Relaxed structures from a DFT study of the 180° domain wall on (10-10) in wurtzite Al0.667Lu0.333N

They can include metastable forms and reference structures, such as a clean host or a free molecule. Learned potentials proposed many of the starting structures, and made any amorphous part.

The alloy with the wall at one place (Al72Lu36N108), relaxed in r2SCAN+rVV10:
216
Lattice="10.1868 0 0 0 9.9471 0 -0.1068 1.5812 25.8108" pbc="T T T"
N 7.967 8.903 0.816
N 7.939 2.611 0.924
N 2.748 2.708 0.872
N 2.516 8.787 0.902
Lu 10.154 8.905 0.931
Al 4.638 2.496 1
Al 9.856 2.511 0.982
N 8.043 5.557 0.962
Al 4.502 8.94 1.019
Al 9.935 5.634 1.091
Al 4.625 5.685 1.099
N 2.743 5.727 1.204
Lu 7.244 0.724 1.72
N 4.952 0.732 1.782
Lu 2.305 0.824 1.843
N 0.12 0.906 1.819
N 0.266 4.046 1.94
Al 2.151 4.139 1.92
N 5.361 4.055 1.949
Al 7.316 4.101 1.871
N 5.084 7.346 1.948
Lu 7.303 7.276 1.961
Al 2.181 7.24 2.085
N 0.271 7.101 2.16
N 2.811 4.235 3.66
N 7.918 4.264 3.685
Al 9.822 4.133 3.79
Al 4.683 4.15 3.799
Al 4.668 7.215 3.841
N 2.57 0.527 3.949
N 7.605 0.54 3.937
Lu 4.793 0.607 3.937
Lu 9.862 0.642 3.9
N 2.755 7.308 3.933
Al 9.859 7.192 3.972
N 7.987 7.257 4.025
N 0.134 2.568 4.716
Al 2.175 5.644 4.725
N 5.436 8.659 4.678
Lu 7.229 2.533 4.789
N 5.357 5.654 4.759
Al 7.281 5.701 4.784
Al 7.297 8.784 4.814
Al 2.113 8.882 4.835
Lu 2.35 2.489 4.85
N 4.953 2.605 4.909
N 0.255 5.628 4.862
N 0.233 8.716 4.955
N 2.895 5.358 6.466
N 7.806 5.589 6.644
N 2.728 9.052 6.599
Al 4.773 5.503 6.654
Al 9.716 5.68 6.678
N 7.778 8.683 6.662
Al 9.732 8.752 6.739
Lu 4.871 8.855 6.706
Lu 10.011 2.429 6.84
Al 4.635 2.453 6.822
N 7.912 2.604 6.771
N 2.639 2.311 7.048
N 5.336 0.859 7.452
Lu 2.174 7.184 7.515
Al 2.137 0.534 7.614
Lu 7.511 0.699 7.582
Al 2.155 4.076 7.599
Al 7.259 4.069 7.641
Al 7.279 7.115 7.617
N 5.322 3.994 7.684
N 0.254 4.318 7.664
N 5.281 7.002 7.736
N -0.022 7.225 7.704
N 0.12 10.321 7.684
N 2.169 4.194 9.425
N 7.448 4.023 9.544
Al 0.278 4.157 9.524
N 7.396 7.107 9.52
N 2.349 10.385 9.495
Lu 5.168 0.693 9.597
Al 5.508 4.048 9.619
Al 5.484 7.146 9.627
Al 0.23 7.32 9.632
N 2.118 7.448 9.599
Al 0.348 10.487 9.565
N 7.328 0.847 9.684
N 9.954 2.348 10.131
Lu 2.722 2.405 10.346
Al 8 2.419 10.369
N 5.008 5.605 10.534
Al 7.979 5.574 10.48
Al 2.823 8.86 10.518
N 4.9 2.568 10.592
N 9.914 5.677 10.596
Lu 2.858 5.762 10.58
N 4.806 8.694 10.596
Lu 7.857 8.963 10.566
N 10.01 8.978 10.603
N 2.091 2.342 12.329
Al 5.567 2.404 12.348
N 7.365 5.453 12.278
N 2.262 8.816 12.328
Lu -0.015 2.324 12.365
N 7.618 2.394 12.357
Al 5.478 5.57 12.356
Al 0.291 5.736 12.502
Al 0.342 8.899 12.472
Al 5.349 8.958 12.459
N 2.154 5.793 12.582
N 7.209 9.147 12.601
N 4.976 3.964 13.235
N 4.878 7.25 13.304
Al 2.871 7.323 13.337
N 4.961 10.742 13.268
Al 8.01 4.049 13.359
Lu 7.819 7.248 13.368
N 9.955 7.344 13.387
Lu 2.791 10.628 13.371
Al 7.879 10.696 13.404
Lu 2.765 3.98 13.457
N 9.923 4.192 13.483
N 9.833 10.411 13.524
N 2.165 7.403 15.057
N 7.265 1.023 15.176
N 7.641 4.062 15.239
Al 5.361 7.29 15.189
Al 0.314 7.374 15.218
Al 5.391 10.695 15.183
Lu 5.462 3.914 15.31
Al 0.194 3.98 15.349
Al 0.259 10.675 15.336
N 7.27 7.125 15.403
N 2.098 10.852 15.389
N 2.088 3.809 15.495
N 4.914 9.006 15.88
N 4.692 5.764 16.05
Lu 7.894 9.059 16.135
Al 7.957 2.449 16.208
Al 8.071 5.64 16.215
N 10.05 5.731 16.233
N 9.838 2.308 16.273
Lu 2.565 5.696 16.303
N -0.037 9.002 16.311
Lu 2.694 9.046 16.256
N 4.646 2.112 16.377
Al 2.753 2.319 16.398
N 7.173 2.57 17.965
N 7.454 5.57 17.976
Al 0.315 2.362 18.099
Lu 5.294 5.603 18.099
Al 0.271 5.672 18.147
N 7.27 9.087 18.136
Lu 5.145 9.15 18.09
N 2.206 2.374 18.249
Al 5.271 2.361 18.189
Al 0.403 9.035 18.222
N 2.2 5.654 18.487
N 2.342 9.033 18.457
N 9.803 3.993 18.833
Al 7.898 4.046 18.931
N 10.028 7.358 18.957
N 4.697 7.348 19.099
Lu 7.887 7.327 19.127
N 10.074 10.688 19.147
Lu 7.885 10.808 19.145
N 4.68 3.841 19.186
Al 2.81 3.949 19.213
Al 2.796 7.327 19.27
Al 2.772 10.768 19.275
N 4.708 10.891 19.313
N 7.302 4.184 20.785
Lu 0.196 3.965 20.956
Al 5.314 3.968 20.967
N 2.354 3.92 21.061
Lu 0.258 7.357 21.101
Lu 5.238 7.38 21.127
N 7.165 10.542 21.147
Al 0.321 10.72 21.081
Al 5.285 10.736 21.108
N 2.231 10.762 21.102
N 2.46 7.341 21.169
N 7.498 7.356 21.311
Al 2.833 5.545 21.947
N 4.685 5.456 21.876
Al 7.897 5.614 21.974
Al 2.787 9.138 21.968
Al 7.939 9.084 22.037
N 4.619 9.247 21.973
N 9.849 9.199 22.001
N 9.843 2.247 22.065
Al 2.889 2.378 22.064
N 4.898 2.401 22.13
Lu 7.661 2.428 22.145
N 9.783 5.617 22.177
N 2.22 5.439 23.746
N 2.176 9.208 23.743
N 7.373 5.336 23.752
Al 0.288 9.145 23.778
N 7.443 9.167 23.838
Al 0.286 2.365 23.864
N 2.193 2.372 23.904
Al 0.315 5.514 23.901
Lu 5.236 5.537 23.939
Lu 5.279 9.096 24.002
Al 5.299 2.335 24.127
N 7.196 2.332 24.293
N 9.899 10.695 24.611
Lu 7.998 7.242 24.665
Al 2.745 3.966 24.8
N 9.895 3.966 24.834
N 0.04 7.329 24.849
Al 2.675 10.688 24.773
Al 7.994 10.659 24.789
Al 7.947 3.966 24.868
Lu 2.454 7.339 24.864
N 4.635 3.822 24.967
N 4.548 10.804 24.992
N 4.752 7.308 25.05

The alloy with the wall at one place (Al72Lu36N108), relaxed in r2SCAN+rVV10:
216
Lattice="10.1868 0 0 0 9.9471 0 -0.1068 1.5812 25.8108" pbc="T T T"
N 7.972 8.892 0.817
N 7.945 2.609 0.925
N 2.755 2.702 0.88
N 2.521 8.778 0.903
Lu 10.157 8.893 0.934
Al 4.645 2.49 1.005
Al 9.862 2.506 0.984
N 8.049 5.553 0.971
Al 4.509 8.934 1.02
Al 9.941 5.628 1.099
Al 4.633 5.681 1.105
N 2.751 5.722 1.209
Lu 7.253 0.718 1.718
N 4.964 0.725 1.779
Lu 2.307 0.813 1.84
N 0.12 0.896 1.818
N 0.275 4.04 1.943
Al 2.161 4.134 1.926
Al 7.324 4.097 1.877
N 5.37 4.049 1.954
N 5.095 7.344 1.954
Lu 7.314 7.271 1.976
Al 2.187 7.234 2.091
N 0.276 7.091 2.175
N 2.824 4.232 3.665
N 7.933 4.258 3.689
Al 4.694 4.142 3.802
Al 9.834 4.125 3.793
Al 4.677 7.208 3.846
N 2.583 0.505 3.939
N 7.601 0.529 3.939
Lu 4.806 0.588 3.93
Lu 9.858 0.631 3.901
N 2.764 7.301 3.931
Al 9.867 7.179 3.991
N 7.997 7.25 4.041
N 0.145 2.557 4.709
Al 2.191 5.641 4.73
N 5.44 8.646 4.7
Lu 2.358 2.467 4.831
Lu 7.243 2.529 4.793
N 5.382 5.646 4.756
Al 7.311 5.691 4.805
Al 7.304 8.772 4.835
Al 2.112 8.869 4.836
N 4.957 2.583 4.905
N 0.271 5.608 4.887
N 0.231 8.713 4.959
N 2.916 5.385 6.46
Al 4.803 5.513 6.636
N 2.702 9.04 6.601
N 7.851 5.575 6.665
Al 9.768 5.658 6.717
N 7.785 8.682 6.682
Lu 4.856 8.841 6.717
Al 9.731 8.761 6.741
Al 4.633 2.439 6.805
Lu 10.061 2.456 6.836
N 7.949 2.603 6.767
N 2.584 2.291 7.021
N 5.323 0.851 7.482
Al 2.066 0.507 7.643
Lu 7.469 0.712 7.579
N 5.366 3.989 7.633
Al 2.241 4.082 7.631
Lu 2.196 7.181 7.552
Al 7.261 4.054 7.664
Al 7.287 7.101 7.657
N 0.036 7.234 7.705
N 0.073 10.35 7.697
N 0.353 4.327 7.818
N 5.345 6.994 7.763
N 2.998 4.14 9.298
N 2.606 10.353 9.43
N 7.809 4.016 9.499
Al 4.837 4.088 9.484
Al 9.727 4.096 9.529
N 7.869 7.064 9.472
N 2.877 7.437 9.541
Lu 4.777 0.627 9.55
Al 9.797 0.643 9.552
Al 4.78 7.212 9.592
Al 9.742 7.194 9.55
N 7.864 0.852 9.667
N 0.07 2.382 10.238
Lu 2.222 2.365 10.207
N 5.335 2.523 10.46
Al 7.25 2.452 10.469
N 5.314 5.637 10.529
Al 7.254 5.561 10.453
Lu 2.253 5.685 10.518
N 0.065 8.915 10.537
Al 2.1 8.88 10.453
N 0.076 5.631 10.551
N 5.329 8.748 10.573
Lu 7.468 8.915 10.571
N 2.882 2.388 12.21
N 7.883 5.406 12.235
N 2.753 8.767 12.231
Al 4.785 2.423 12.257
Lu 9.793 2.332 12.405
N 7.608 2.384 12.361
Al 9.768 5.585 12.391
Al 4.781 5.729 12.395
Al 4.688 8.806 12.351
N 2.912 5.848 12.53
Al 9.83 9.031 12.494
N 7.952 9.251 12.651
N 5.232 4.023 13.191
Al 7.218 3.991 13.245
Al 2.072 7.329 13.221
N 5.101 10.638 13.223
Al 7.093 0.828 13.289
Lu 7.538 7.249 13.332
N -0.02 7.292 13.266
N 5.335 7.31 13.298
N 0.278 10.506 13.448
Lu 2.513 10.594 13.358
Lu 2.405 4.03 13.454
N 0.203 4.145 13.458
N 2.06 7.391 15.045
N 7.159 1.062 15.156
N 7.516 4.08 15.174
Al 5.399 7.335 15.201
Al 0.217 7.354 15.236
Lu 5.306 3.938 15.343
Al 0.347 10.707 15.339
Al 5.292 10.696 15.252
Al 0.249 3.979 15.37
N 7.354 7.177 15.432
N 2.19 10.858 15.492
N 2.186 3.83 15.595
N 4.886 9.001 15.911
Al 7.907 2.482 16.147
N 4.702 5.843 16.073
Lu 7.894 9.142 16.099
N 9.824 2.328 16.24
Al 8.033 5.62 16.186
N 10.014 5.698 16.222
Lu 2.582 5.751 16.317
N -0.058 9.038 16.28
Lu 2.684 8.997 16.26
N 4.651 2.115 16.441
Al 2.785 2.322 16.486
N 7.187 2.576 17.957
N 7.446 5.567 17.966
Al 0.3 2.371 18.102
Lu 5.294 5.62 18.117
Al 0.259 5.671 18.14
N 7.268 9.114 18.116
Lu 5.143 9.165 18.107
Al 5.293 2.37 18.221
Al 0.391 9.051 18.21
N 2.187 2.383 18.298
N 2.193 5.667 18.496
N 2.333 9.037 18.46
N 9.8 4 18.836
Al 7.897 4.051 18.927
N 10.022 7.368 18.929
Lu 7.884 7.343 19.089
N 4.695 7.363 19.117
N 10.067 10.694 19.144
Lu 7.882 10.817 19.147
N 4.679 3.853 19.196
Al 2.807 3.961 19.228
Al 2.792 7.337 19.284
Al 2.768 10.773 19.29
N 4.706 10.902 19.334
N 7.302 4.186 20.786
Lu 0.2 3.967 20.958
Al 5.314 3.975 20.977
N 2.357 3.929 21.075
Lu 0.243 7.36 21.084
Lu 5.256 7.387 21.136
Al 0.321 10.722 21.084
Al 5.285 10.738 21.123
N 2.229 10.763 21.114
N 2.447 7.346 21.177
N 7.165 10.545 21.153
N 7.517 7.359 21.288
N 4.687 5.467 21.882
Al 2.833 5.556 21.956
Al 7.903 5.619 21.968
Al 2.785 9.136 21.976
Al 7.944 9.085 22.034
N 4.619 9.246 21.982
N 9.854 9.199 22.001
N 9.844 2.25 22.068
Al 2.89 2.382 22.073
N 4.9 2.406 22.14
Lu 7.663 2.431 22.148
N 9.789 5.621 22.177
N 7.378 5.34 23.75
N 2.178 9.207 23.75
N 2.225 5.442 23.756
Al 0.291 9.143 23.78
N 7.448 9.162 23.836
Al 0.289 2.364 23.868
N 2.196 2.372 23.912
Al 0.319 5.517 23.903
Lu 5.24 5.538 23.944
Lu 5.284 9.095 24.008
Al 5.303 2.335 24.132
N 7.2 2.331 24.299
N 9.903 10.693 24.613
Lu 8.002 7.241 24.674
Al 2.75 3.967 24.807
N 9.899 3.967 24.835
Al 2.679 10.686 24.777
Al 7.999 10.655 24.79
Al 7.952 3.968 24.869
N 0.044 7.33 24.855
Lu 2.459 7.34 24.871
N 4.639 3.823 24.972
N 4.552 10.803 24.995
N 4.759 7.307 25.057

The alloy with the wall at one place (Al72Lu36N108), relaxed in r2SCAN+rVV10:
216
Lattice="10.1868 0 0 0 9.9471 0 -0.1068 1.5812 25.8108" pbc="T T T"
N 7.965 8.898 0.824
N 7.938 2.614 0.931
N 2.749 2.708 0.877
N 2.514 8.783 0.902
Lu 10.15 8.898 0.94
Al 4.639 2.496 1
Al 9.854 2.51 0.987
N 8.044 5.559 0.984
Al 4.502 8.938 1.017
Al 9.937 5.633 1.105
Al 4.627 5.685 1.102
N 2.745 5.727 1.208
Lu 7.247 0.725 1.723
N 4.958 0.73 1.776
Lu 2.302 0.819 1.838
N 0.115 0.902 1.821
N 0.27 4.044 1.947
Al 2.155 4.139 1.925
Al 7.318 4.101 1.883
N 5.364 4.054 1.952
N 5.086 7.348 1.951
Lu 7.305 7.278 1.981
Al 2.183 7.24 2.089
N 0.274 7.097 2.178
N 2.821 4.24 3.663
N 7.928 4.261 3.695
Al 4.691 4.15 3.798
Al 9.83 4.13 3.796
Al 4.672 7.214 3.842
N 2.58 0.514 3.937
N 7.6 0.539 3.943
Lu 4.802 0.598 3.926
Lu 9.856 0.64 3.904
N 2.76 7.309 3.931
Al 9.865 7.186 3.992
N 7.996 7.257 4.043
N 0.142 2.566 4.715
Al 2.187 5.649 4.728
N 5.44 8.654 4.691
Lu 2.354 2.476 4.829
Lu 7.24 2.535 4.801
N 5.379 5.654 4.752
Al 7.309 5.697 4.806
Al 7.303 8.781 4.833
Al 2.11 8.878 4.833
N 4.954 2.592 4.9
N 0.268 5.614 4.89
N 0.229 8.721 4.96
N 2.913 5.394 6.457
Al 4.801 5.522 6.628
N 2.703 9.054 6.597
N 7.85 5.584 6.667
Al 9.766 5.667 6.719
N 7.786 8.691 6.68
Al 9.731 8.768 6.741
Lu 4.858 8.852 6.706
Al 4.632 2.451 6.797
Lu 10.061 2.468 6.842
N 7.951 2.613 6.777
N 2.582 2.304 7.019
N 5.33 0.863 7.465
Lu 2.199 7.193 7.545
Al 2.064 0.52 7.638
Lu 7.475 0.719 7.584
N 5.365 3.999 7.626
Al 2.237 4.094 7.629
Al 7.261 4.065 7.67
Al 7.284 7.112 7.652
N 0.038 7.244 7.706
N 0.073 10.358 7.699
N 0.349 4.341 7.827
N 5.343 7.005 7.75
N 2.993 4.157 9.293
N 2.6 10.368 9.427
Lu 4.774 0.636 9.525
N 7.803 4.028 9.514
Al 4.832 4.099 9.471
Al 9.722 4.108 9.54
N 7.867 7.075 9.465
Al 9.739 7.201 9.549
N 2.881 7.451 9.534
Al 9.808 0.651 9.555
Al 4.782 7.226 9.576
N 7.878 0.865 9.673
N 0.085 2.394 10.237
Lu 2.239 2.382 10.212
N 5.319 2.524 10.444
Al 2.097 8.889 10.441
Al 7.232 2.456 10.467
N 5.309 5.65 10.502
Al 7.25 5.582 10.458
Lu 2.235 5.701 10.507
N 5.347 8.769 10.545
N 0.06 5.645 10.573
N 0.069 8.911 10.553
Lu 7.49 8.924 10.576
N 2.887 2.426 12.227
N 2.763 8.792 12.206
Al 4.807 2.44 12.26
N 7.868 5.478 12.258
Al 4.752 5.693 12.346
Al 4.684 8.854 12.301
Lu 9.757 2.309 12.381
N 7.604 2.377 12.353
Al 9.751 5.644 12.421
N 2.877 5.788 12.524
Al 9.867 8.978 12.539
N 7.98 9.192 12.664
N 5.324 4.045 13.118
N 5.236 7.319 13.23
Al 7.241 3.998 13.252
Al 2.15 7.335 13.259
Lu 2.437 10.614 13.32
N 5.188 10.67 13.253
N 0.157 7.288 13.368
Lu 7.371 7.256 13.368
Al 7.176 10.758 13.35
Lu 2.211 4.025 13.454
N 0.03 4.133 13.488
N 0.287 10.503 13.48
N 2.782 7.441 14.996
Al 4.674 7.411 15.02
N 7.937 1.018 15.106
Lu 4.955 3.9 15.226
N 7.683 4.022 15.234
Al 4.755 10.672 15.217
Al 9.709 4.053 15.337
Al 9.864 7.246 15.322
Al 9.815 10.739 15.254
N 2.895 0.947 15.413
N 8.015 7.096 15.381
N 2.844 3.86 15.485
N 5.199 8.992 15.848
N 5.234 5.892 15.985
Lu 7.46 9.048 16.077
N 0.192 2.386 16.197
Al 7.291 2.381 16.218
N 0.207 5.641 16.223
Al 7.212 5.651 16.159
Lu 2.231 9.081 16.209
N 5.414 2.078 16.334
Al 2.168 2.386 16.329
Lu 2.4 5.732 16.265
N -0.012 9.051 16.268
N 7.278 5.514 18.009
Al 0.259 2.38 18.145
N 7.309 2.511 18.123
Al 0.304 5.646 18.137
Lu 5.114 5.599 18.138
Lu 4.999 9.132 18.054
Al 5.378 2.331 18.241
Al 0.321 9.035 18.241
N 7.16 9.029 18.155
N 2.169 2.378 18.262
N 2.31 9.034 18.421
N 2.285 5.64 18.473
N 9.796 4.032 18.857
N 10.013 7.329 18.92
Al 7.89 4.055 18.968
Lu 7.846 7.273 19.071
N 4.639 7.366 19.135
N 4.689 3.781 19.206
Al 2.817 3.91 19.22
Lu 7.869 10.698 19.188
N 10.052 10.678 19.163
Al 2.757 7.335 19.288
Al 2.751 10.781 19.261
N 4.685 10.877 19.305
N 7.301 4.193 20.823
Lu 0.187 3.972 20.979
Al 5.316 3.967 20.983
N 2.345 3.921 21.064
Lu 0.191 7.356 21.091
Lu 5.262 7.395 21.125
Al 0.314 10.721 21.098
Al 5.257 10.728 21.111
N 2.219 10.761 21.097
N 2.393 7.343 21.172
N 7.132 10.53 21.187
N 7.524 7.356 21.285
N 4.672 5.473 21.862
Al 2.816 5.557 21.941
Al 7.89 5.617 21.989
Al 2.76 9.128 21.968
N 4.592 9.237 21.977
N 9.837 9.203 22.012
N 9.837 2.247 22.075
Al 2.879 2.378 22.069
N 4.884 2.399 22.138
Al 7.929 9.077 22.052
Lu 7.654 2.421 22.151
N 9.775 5.621 22.199
N 2.165 9.209 23.747
N 7.357 5.348 23.767
N 2.22 5.442 23.75
Al 0.279 9.142 23.789
Al 0.278 2.365 23.875
N 2.185 2.372 23.91
Al 0.314 5.52 23.915
Lu 5.219 5.542 23.933
N 7.436 9.156 23.851
Lu 5.269 9.095 24.001
Al 5.293 2.335 24.129
N 7.191 2.333 24.301
N 9.891 10.693 24.619
Lu 7.989 7.24 24.69
Al 2.742 3.967 24.803
N 9.889 3.969 24.84
Al 2.669 10.687 24.775
Al 7.987 10.656 24.797
Al 7.939 3.971 24.873
N 0.036 7.331 24.864
Lu 2.451 7.343 24.87
N 4.631 3.825 24.967
N 4.542 10.803 24.992
N 4.75 7.31 25.055
